Relaxed structures from a DFT study of Ti(N(CH3)2)4 adsorbed on Si-terminated C54-TiSi2(111) precovered with 17.6 Ti per nm²

They can include metastable forms and reference structures, such as a clean host or a free molecule. Learned potentials proposed many of the starting structures, and made any amorphous part.

A slab (C8H24N4Si64Ti65, net moment 4 μB), relaxed in rev-vdW-DF2 with the first 40 atoms held:
165
Lattice="13.9682 0 0 -5.9337 13.0041 0 0 0 30" pbc="T T F"
Si 10.981 0.555 6
Si 1.509 2.181 6
Si 6.006 3.806 6
Si 10.502 5.432 6
Si 1.03 7.057 6
Si 5.526 8.683 6
Si -3.946 10.308 6
Si 0.551 11.934 6
Si 8.08 1.548 6.934
Si -1.392 3.174 6.934
Si 3.104 4.799 6.934
Si 7.601 6.425 6.934
Si -1.871 8.05 6.934
Si 2.625 9.676 6.934
Si 7.122 11.301 6.934
Si -2.35 12.927 6.934
Ti 13.449 0.798 7.256
Ti 3.977 2.423 7.256
Ti 8.473 4.049 7.256
Ti -0.999 5.674 7.256
Ti 3.498 7.3 7.256
Ti 7.994 8.925 7.256
Ti -1.478 10.551 7.256
Ti 3.019 12.176 7.256
Ti 6.051 0.165 8.19
Ti 10.548 1.791 8.19
Ti 1.076 3.416 8.19
Ti 5.572 5.042 8.19
Ti 10.068 6.667 8.19
Ti 0.597 8.293 8.19
Ti 5.093 9.918 8.19
Ti -4.379 11.544 8.19
Si 1.948 1.04 8.512
Si 6.445 2.666 8.512
Si 10.941 4.291 8.512
Si 1.469 5.917 8.512
Si 5.965 7.542 8.512
Si -3.506 9.168 8.512
Si 0.99 10.793 8.512
Si 5.486 12.419 8.512
Si 8.512 0.405 9.436
Si 12.999 2.03 9.43
Si 3.531 3.662 9.427
Si 8.031 5.288 9.434
Si -1.444 6.909 9.428
Si 3.059 8.54 9.434
Si 7.538 10.158 9.442
Si -1.925 11.786 9.427
Si 4.341 1.245 9.709
Si 8.842 2.867 9.719
Si -0.635 4.493 9.712
Si 3.862 6.125 9.713
Si 8.36 7.756 9.735
Si -1.111 9.372 9.708
Si 3.407 11.003 9.733
Si 7.875 12.618 9.723
Si 1.412 2.31 10.72
Si 5.916 3.933 10.717
Si 10.4 5.558 10.746
Si 0.944 7.185 10.716
Si 5.415 8.813 10.721
Si 0.466 12.058 10.719
Si 10.896 0.658 10.751
Si -4.062 10.439 10.761
Ti 6.803 1.563 11.001
Ti 11.3 3.178 11.009
Ti 1.833 4.815 11.001
Ti 6.326 6.441 11.008
Ti -3.149 8.069 11.001
Ti 1.355 9.69 11.004
Ti -3.63 12.942 10.994
Ti 5.881 11.301 11.076
Ti 3.851 2.487 11.84
Ti -1.114 5.735 11.845
Ti -1.602 10.614 11.832
Ti 13.329 0.855 11.862
Ti 8.352 4.114 11.854
Ti 3.383 7.373 11.85
Ti 7.835 8.974 11.895
Ti 2.904 12.225 11.873
Si 4.835 0.081 12.322
Si 9.326 1.7 12.344
Si -0.142 3.329 12.341
Si 4.364 4.954 12.326
Si -0.609 8.212 12.319
Si 8.835 6.598 12.383
Si 3.97 9.83 12.445
Si 8.334 11.425 12.428
Si 1.696 1.404 13.256
Si 6.198 3.031 13.271
Si 10.685 4.603 13.282
Si 1.221 6.266 13.268
Si 5.722 7.913 13.328
Si -3.76 9.496 13.296
Si 0.722 11.145 13.264
Si 5.243 12.678 13.362
Ti -2.758 7.142 13.536
Ti 7.181 0.671 13.59
Ti 11.69 2.247 13.621
Ti 2.225 3.912 13.607
Ti 6.718 5.563 13.597
Ti 1.738 8.805 13.597
Ti -3.24 12.067 13.565
Ti 6.31 10.338 13.986
Ti 4.152 1.597 14.299
Ti 8.612 3.212 14.321
Ti -0.858 4.834 14.31
Ti 3.658 6.439 14.288
Ti -1.346 9.711 14.282
Ti 7.689 12.984 14.347
Ti 3.116 11.336 14.36
Ti 8.149 8.111 14.477
Ti 0.12 2.578 14.94
Ti 4.616 4.184 14.94
Ti -0.377 7.438 14.916
Ti -0.862 12.325 14.924
Ti 9.54 0.931 14.952
Ti 9.13 5.808 14.976
Ti 4.068 9.04 15.036
Ti 8.829 10.71 15.088
Ti 1.994 0.498 15.67
Ti 6.487 1.996 15.686
Ti 10.981 3.603 15.689
Ti 1.508 5.245 15.677
Ti -3.331 8.431 15.696
Ti 0.943 10.149 15.675
Ti 5.95 6.96 15.759
Ti 5.454 11.878 15.907
H 3.224 8.066 16.915
H 3.953 9.754 17.05
H -2.721 9.992 17.128
H 6.839 12.988 17.112
Ti 7.162 9.489 17.176
N -4.75 10.736 17.188
N 5.327 8.144 17.364
C 3.981 8.704 17.449
H -3.344 12.332 17.449
H -5.121 12.823 17.406
H 9.907 8.782 17.65
C -3.704 9.838 17.674
C -4.402 12.041 17.736
H 6.138 6.199 17.843
N 6.004 11.156 17.905
H 8.34 6.644 18.071
C 6.397 12.558 18.058
C 5.392 6.95 18.22
H 11.471 0.192 18.349
H 4.422 6.427 18.276
H 3.6 8.805 18.479
H -3.45 10.005 18.739
N 7.909 8.585 18.774
H -4.387 12.065 18.846
H 7.187 12.705 18.817
C 8.446 7.257 18.978
H 4.181 11.207 19.05
C 5.22 10.829 19.114
H 5.748 7.197 19.235
H 9.532 7.291 19.226
H 5.202 9.75 19.296
H 7.956 6.729 19.825
H 7.826 10.436 19.797
C 8.073 9.379 19.978
H 5.683 11.293 20.004
H 9.116 9.337 20.358
H 7.424 9.017 20.805

A slab (C8H24N4Si64Ti65, net moment 5.4 μB), relaxed in rev-vdW-DF2 with the first 40 atoms held:
165
Lattice="13.9682 0 0 -5.9337 13.0041 0 0 0 30" pbc="T T F"
Si 10.981 0.555 6
Si 1.509 2.181 6
Si 6.006 3.806 6
Si 10.502 5.432 6
Si 1.03 7.057 6
Si 5.526 8.683 6
Si -3.946 10.308 6
Si 0.551 11.934 6
Si 8.08 1.548 6.934
Si -1.392 3.174 6.934
Si 3.104 4.799 6.934
Si 7.601 6.425 6.934
Si -1.871 8.05 6.934
Si 2.625 9.676 6.934
Si 7.122 11.301 6.934
Si -2.35 12.927 6.934
Ti 13.449 0.798 7.256
Ti 3.977 2.423 7.256
Ti 8.473 4.049 7.256
Ti -0.999 5.674 7.256
Ti 3.498 7.3 7.256
Ti 7.994 8.925 7.256
Ti -1.478 10.551 7.256
Ti 3.019 12.176 7.256
Ti 6.051 0.165 8.19
Ti 10.548 1.791 8.19
Ti 1.076 3.416 8.19
Ti 5.572 5.042 8.19
Ti 10.068 6.667 8.19
Ti 0.597 8.293 8.19
Ti 5.093 9.918 8.19
Ti -4.379 11.544 8.19
Si 1.948 1.04 8.512
Si 6.445 2.666 8.512
Si 10.941 4.291 8.512
Si 1.469 5.917 8.512
Si 5.965 7.542 8.512
Si -3.506 9.168 8.512
Si 0.99 10.793 8.512
Si 5.486 12.419 8.512
Si 8.508 0.407 9.436
Si 12.999 2.035 9.431
Si 3.53 3.658 9.429
Si 8.027 5.288 9.432
Si -1.445 6.915 9.428
Si 3.053 8.538 9.43
Si 7.548 10.163 9.435
Si -1.92 11.786 9.433
Si 4.347 1.244 9.718
Si 8.84 2.871 9.72
Si -0.636 4.497 9.713
Si 3.865 6.12 9.709
Si 8.362 7.751 9.723
Si -1.107 9.377 9.721
Si 3.385 11.001 9.727
Si 7.884 12.627 9.72
Si 10.876 0.683 10.742
Si 1.415 2.304 10.731
Si 5.916 3.928 10.716
Si 10.398 5.561 10.727
Si 0.926 7.185 10.717
Si 5.429 8.812 10.748
Si -4.033 10.433 10.728
Si 0.465 12.057 10.734
Ti 6.813 1.561 11.018
Ti 11.298 3.189 11.009
Ti 1.828 4.815 10.995
Ti 6.327 6.44 11.019
Ti -3.138 8.064 11.014
Ti 1.362 9.689 11.022
Ti 5.844 11.319 11.009
Ti -3.616 12.94 11.01
Ti -1.133 5.744 11.845
Ti 3.366 7.357 11.837
Ti 13.311 0.858 11.857
Ti 3.852 2.482 11.851
Ti 8.346 4.12 11.855
Ti 7.873 8.987 11.865
Ti -1.587 10.616 11.861
Ti 2.895 12.238 11.873
Si -0.153 3.333 12.335
Si 4.37 4.953 12.324
Si 8.396 11.473 12.341
Si 4.858 0.083 12.357
Si 9.33 1.706 12.376
Si 8.857 6.592 12.366
Si -0.603 8.212 12.362
Si 3.885 9.821 12.403
Si 1.694 1.381 13.284
Si 6.193 3.024 13.275
Si 10.677 4.657 13.276
Si 1.198 6.264 13.256
Si 5.703 7.9 13.332
Si -3.746 9.518 13.283
Si 0.769 11.149 13.328
Si 5.224 12.778 13.342
Ti 11.685 2.313 13.623
Ti 2.21 3.912 13.574
Ti 6.712 5.552 13.619
Ti -2.747 7.172 13.629
Ti 1.765 8.775 13.634
Ti 6.249 10.436 13.562
Ti -3.212 12.046 13.622
Ti 7.206 0.679 13.66
Ti 4.126 1.589 14.324
Ti 8.62 3.234 14.334
Ti -0.856 4.848 14.306
Ti 3.611 6.452 14.263
Ti 8.146 8.088 14.349
Ti -1.313 9.719 14.335
Ti 7.675 12.967 14.325
Ti 3.167 11.349 14.394
Ti 0.111 2.57 14.945
Ti 4.588 4.201 14.924
Ti 8.636 10.703 14.933
Ti 9.601 0.971 15.017
Ti 9.097 5.829 14.973
Ti -0.336 7.446 14.957
Ti -0.838 12.328 14.966
Ti 4.201 9.075 15.095
Ti 1.99 0.388 15.698
Ti 6.454 2.097 15.702
Ti 10.998 3.713 15.683
Ti 1.506 5.221 15.654
Ti -3.44 8.53 15.695
Ti 5.829 6.941 15.786
Ti 1.099 10.14 15.805
Ti 5.521 11.697 15.753
H 8.919 0.217 17.089
H 10.42 1.265 17.134
N 4.85 8.452 17.173
H 6.974 7.898 17.308
H 6.625 9.617 17.339
H 3.232 7.135 17.525
C 9.878 0.401 17.626
H 4.8 6.32 17.642
C 6.213 8.661 17.692
N 4.757 12.196 17.658
H 1.093 12.326 17.718
Ti 3.686 10.341 17.756
C 4.262 7.293 17.868
N 1.561 10.251 17.866
H -0.317 11.269 18.025
H 12.423 0.292 18.254
H 1.587 8.168 18.299
C 0.758 11.426 18.259
H 0.009 8.945 18.537
H 6.587 11.541 18.539
H 9.618 0.782 18.635
C 5.908 12.406 18.561
C 1.1 9.088 18.65
H 6.272 8.59 18.788
H 4.296 7.392 18.964
H 0.817 11.625 19.346
H 2.944 11.941 19.648
H 5.579 12.549 19.607
H 1.326 9.215 19.726
N 4.014 10.1 19.703
H 5.147 8.408 20.323
C 3.36 11.217 20.368
C 4.632 9.286 20.727
H 2.522 10.886 21.017
H 4.061 11.781 21.019
H 5.381 9.866 21.31
H 3.883 8.916 21.46

A slab (C8H24N4Si64Ti65, net moment 4.9 μB), relaxed in rev-vdW-DF2 with the first 40 atoms held:
165
Lattice="13.9682 0 0 -5.9337 13.0041 0 0 0 30" pbc="T T F"
Si 10.981 0.555 6
Si 1.509 2.181 6
Si 6.006 3.806 6
Si 10.502 5.432 6
Si 1.03 7.057 6
Si 5.526 8.683 6
Si -3.946 10.308 6
Si 0.551 11.934 6
Si 8.08 1.548 6.934
Si -1.392 3.174 6.934
Si 3.104 4.799 6.934
Si 7.601 6.425 6.934
Si -1.871 8.05 6.934
Si 2.625 9.676 6.934
Si 7.122 11.301 6.934
Si -2.35 12.927 6.934
Ti 13.449 0.798 7.256
Ti 3.977 2.423 7.256
Ti 8.473 4.049 7.256
Ti -0.999 5.674 7.256
Ti 3.498 7.3 7.256
Ti 7.994 8.925 7.256
Ti -1.478 10.551 7.256
Ti 3.019 12.176 7.256
Ti 6.051 0.165 8.19
Ti 10.548 1.791 8.19
Ti 1.076 3.416 8.19
Ti 5.572 5.042 8.19
Ti 10.068 6.667 8.19
Ti 0.597 8.293 8.19
Ti 5.093 9.918 8.19
Ti -4.379 11.544 8.19
Si 1.948 1.04 8.512
Si 6.445 2.666 8.512
Si 10.941 4.291 8.512
Si 1.469 5.917 8.512
Si 5.965 7.542 8.512
Si -3.506 9.168 8.512
Si 0.99 10.793 8.512
Si 5.486 12.419 8.512
Si 8.508 0.41 9.432
Si 13.002 2.029 9.434
Si 3.526 3.662 9.433
Si 8.027 5.286 9.431
Si -1.443 6.913 9.428
Si 3.055 8.538 9.43
Si 7.55 10.163 9.432
Si -1.925 11.788 9.433
Si 4.342 1.247 9.722
Si 8.844 2.872 9.721
Si -0.631 4.489 9.715
Si 3.862 6.122 9.719
Si 8.362 7.75 9.716
Si -1.108 9.376 9.72
Si 3.388 11 9.718
Si 7.887 12.624 9.726
Si 10.878 0.682 10.717
Si 5.906 3.932 10.733
Si 10.414 5.553 10.719
Si 0.941 7.183 10.722
Si 5.438 8.813 10.727
Si -4.039 10.436 10.741
Si 0.461 12.06 10.728
Si 1.399 2.297 10.75
Ti 6.807 1.565 11.007
Ti 11.315 3.182 11.019
Ti 1.823 4.805 11.022
Ti 6.324 6.44 11.005
Ti -3.142 8.065 11.007
Ti 1.36 9.69 11.009
Ti 5.854 11.319 11.014
Ti -3.622 12.941 11.023
Ti -1.11 5.74 11.84
Ti 13.302 0.849 11.866
Ti 3.835 2.482 11.863
Ti 8.344 4.112 11.854
Ti 3.38 7.369 11.853
Ti 7.879 8.995 11.855
Ti -1.597 10.614 11.857
Ti 2.904 12.246 11.853
Si 4.844 0.084 12.344
Si 8.859 6.584 12.337
Si -0.607 8.213 12.35
Si 9.358 1.716 12.365
Si -0.141 3.291 12.395
Si 4.344 4.952 12.35
Si 3.9 9.84 12.352
Si 8.392 11.466 12.378
Si 10.687 4.632 13.245
Si 6.2 3.021 13.287
Si 1.237 6.267 13.276
Si 5.727 7.899 13.281
Si -3.747 9.507 13.304
Si 0.741 11.141 13.277
Si 5.239 12.772 13.294
Si 1.653 1.378 13.352
Ti 7.213 0.675 13.603
Ti 6.712 5.545 13.601
Ti -2.738 7.15 13.607
Ti 1.758 8.789 13.614
Ti 6.264 10.415 13.625
Ti -3.217 12.04 13.623
Ti 11.696 2.288 13.705
Ti 2.219 3.91 13.657
Ti 4.165 1.583 14.323
Ti 8.629 3.218 14.342
Ti -0.838 4.867 14.281
Ti 3.671 6.468 14.327
Ti 8.156 8.089 14.318
Ti -1.321 9.721 14.335
Ti 3.154 11.328 14.311
Ti 7.631 12.96 14.39
Ti 9.096 5.824 14.936
Ti -0.805 12.328 14.95
Ti 9.588 0.933 14.957
Ti 4.616 4.19 14.961
Ti -0.356 7.444 14.954
Ti 4.158 9.069 14.953
Ti 8.637 10.684 14.984
Ti 0.06 2.536 15.17
Ti 6.493 2.014 15.691
Ti 11.018 3.87 15.686
Ti 1.505 5.312 15.691
Ti 6.028 6.878 15.688
Ti -3.424 8.423 15.689
Ti 1.046 10.122 15.693
Ti 1.924 0.293 15.767
Ti 5.529 11.845 15.802
H 3.847 12.57 16.812
N -0.359 2.643 17.302
H 11.49 2.553 17.369
H 8.389 10.598 17.363
H 10.343 1.173 17.511
H 5.589 10.433 17.516
Ti 13.647 0.537 17.609
H 1.687 3.154 17.597
H -1.757 4.235 17.579
N -4.429 12.375 17.581
C 10.406 0.085 17.665
H 0.512 4.536 17.728
H -3.816 10.346 17.662
N 5.836 12.585 17.743
H 3.12 0.759 17.811
C 12.332 3.138 17.806
C 0.683 3.449 17.95
C -4.694 10.984 17.915
H -2.347 12.036 17.865
C -3.134 12.757 18.167
C 5.825 11.225 18.297
H 3.871 12.818 18.551
H 6.797 10.962 18.729
H 12.237 3.036 18.906
H -4.91 10.837 18.995
H 0.651 3.368 19.052
H 5.047 11.106 19.07
H -3.155 12.798 19.269
N -0.318 0.714 19.597
H 1.669 1.458 19.72
H 11.618 0.268 20.008
C 0.836 1.152 20.364
C 12.55 0.515 20.525
H 1.206 0.355 21.045
H 0.586 2.02 21.01
H 12.367 1.428 21.132
H 6.834 12.706 21.251

A slab (C8H24N4Si64Ti65, net moment 4.5 μB), relaxed in rev-vdW-DF2 with the first 40 atoms held:
165
Lattice="13.9682 0 0 -5.9337 13.0041 0 0 0 30" pbc="T T F"
Si 10.981 0.555 6
Si 1.509 2.181 6
Si 6.006 3.806 6
Si 10.502 5.432 6
Si 1.03 7.057 6
Si 5.526 8.683 6
Si -3.946 10.308 6
Si 0.551 11.934 6
Si 8.08 1.548 6.934
Si -1.392 3.174 6.934
Si 3.104 4.799 6.934
Si 7.601 6.425 6.934
Si -1.871 8.05 6.934
Si 2.625 9.676 6.934
Si 7.122 11.301 6.934
Si -2.35 12.927 6.934
Ti 13.449 0.798 7.256
Ti 3.977 2.423 7.256
Ti 8.473 4.049 7.256
Ti -0.999 5.674 7.256
Ti 3.498 7.3 7.256
Ti 7.994 8.925 7.256
Ti -1.478 10.551 7.256
Ti 3.019 12.176 7.256
Ti 6.051 0.165 8.19
Ti 10.548 1.791 8.19
Ti 1.076 3.416 8.19
Ti 5.572 5.042 8.19
Ti 10.068 6.667 8.19
Ti 0.597 8.293 8.19
Ti 5.093 9.918 8.19
Ti -4.379 11.544 8.19
Si 1.948 1.04 8.512
Si 6.445 2.666 8.512
Si 10.941 4.291 8.512
Si 1.469 5.917 8.512
Si 5.965 7.542 8.512
Si -3.506 9.168 8.512
Si 0.99 10.793 8.512
Si 5.486 12.419 8.512
Si 8.502 0.411 9.434
Si 13 2.035 9.43
Si 3.533 3.66 9.428
Si 8.029 5.287 9.431
Si -1.443 6.913 9.431
Si 3.052 8.537 9.433
Si 7.55 10.161 9.434
Si -1.923 11.782 9.434
Si 4.347 1.238 9.716
Si 8.837 2.872 9.721
Si -0.632 4.498 9.715
Si 3.869 6.123 9.718
Si 8.362 7.749 9.723
Si -1.107 9.374 9.723
Si 3.385 11.001 9.723
Si 7.885 12.624 9.719
Si 10.877 0.681 10.732
Si 1.417 2.303 10.717
Si 5.914 3.929 10.722
Si 10.409 5.562 10.732
Si 0.94 7.184 10.734
Si 5.441 8.808 10.732
Si -4.042 10.436 10.726
Si 0.446 12.052 10.747
Ti 6.8 1.555 11.023
Ti 11.299 3.189 11.007
Ti 1.834 4.811 11.004
Ti 6.334 6.436 11.015
Ti -3.139 8.068 11.011
Ti 1.354 9.69 11.019
Ti 5.85 11.317 11.008
Ti -3.612 12.939 11.013
Ti 3.858 2.486 11.841
Ti 13.315 0.862 11.85
Ti 8.351 4.118 11.86
Ti -1.117 5.741 11.852
Ti 3.385 7.361 11.854
Ti 7.882 8.993 11.863
Ti -1.617 10.604 11.865
Ti 2.878 12.236 11.863
Si -0.135 3.333 12.338
Si 3.887 9.836 12.345
Si 4.847 0.045 12.39
Si 9.318 1.704 12.356
Si 4.373 4.955 12.352
Si 8.865 6.59 12.366
Si -0.603 8.215 12.363
Si 8.392 11.468 12.356
Si 1.683 1.386 13.246
Si 6.2 3.014 13.284
Si 10.697 4.652 13.288
Si 1.228 6.255 13.28
Si 5.736 7.886 13.291
Si -3.742 9.536 13.309
Si 5.227 12.768 13.285
Si 0.709 11.139 13.354
Ti 11.683 2.294 13.601
Ti 2.231 3.908 13.607
Ti 6.738 5.534 13.639
Ti -2.736 7.18 13.611
Ti 1.759 8.779 13.609
Ti 6.249 10.424 13.609
Ti 7.192 0.664 13.657
Ti -3.231 12.047 13.666
Ti 4.115 1.608 14.283
Ti 8.639 3.216 14.339
Ti -0.848 4.835 14.316
Ti 3.658 6.465 14.328
Ti 8.158 8.098 14.35
Ti 3.184 11.324 14.327
Ti 7.654 12.971 14.324
Ti -1.33 9.708 14.395
Ti 0.104 2.571 14.937
Ti -0.355 7.43 14.946
Ti 4.157 9.061 14.949
Ti 9.584 0.936 14.963
Ti 4.606 4.188 14.96
Ti 9.143 5.824 14.969
Ti 8.623 10.719 14.963
Ti -0.916 12.275 15.17
Ti 1.994 0.532 15.677
Ti 6.432 2.044 15.701
Ti 11.001 3.612 15.69
Ti 1.517 5.225 15.681
Ti 6.023 6.872 15.707
Ti 5.527 11.759 15.69
Ti -3.414 8.601 15.802
Ti 1.001 10.059 15.779
H 6.56 0.176 17.097
H 10.624 7.056 17.23
H -3.452 12.264 17.338
N -1.346 12.418 17.313
H 3.154 0.985 17.499
C 5.658 0.327 17.748
H 5.306 1.388 17.698
H 0.386 7.545 17.736
Ti -1.156 10.336 17.705
N -2.889 9.117 17.784
N 0.838 9.624 17.83
C -2.641 12.904 17.776
H -1.733 7.312 17.936
C -2.767 7.678 18.006
H 2.101 7.916 18.006
H -4.272 10.675 18.227
H 1.733 11.525 18.198
C 1.072 8.236 18.258
H 9.013 9.046 18.344
C -4.047 9.646 18.537
H 2.784 10.139 18.533
C 1.742 10.501 18.6
H 6.015 0.154 18.778
H -2.796 12.847 18.866
H -3.208 7.361 18.965
H 0.935 8.111 19.349
H -3.847 9.645 19.624
H 1.447 10.543 19.666
N -1.242 10.67 19.669
H -1.212 8.543 19.799
H -1.264 12.748 20.12
C -1.213 9.435 20.44
C -1.206 11.77 20.608
H -2.09 9.354 21.117
H -0.311 9.374 21.084
H -0.277 11.761 21.22
H -2.051 11.71 21.327
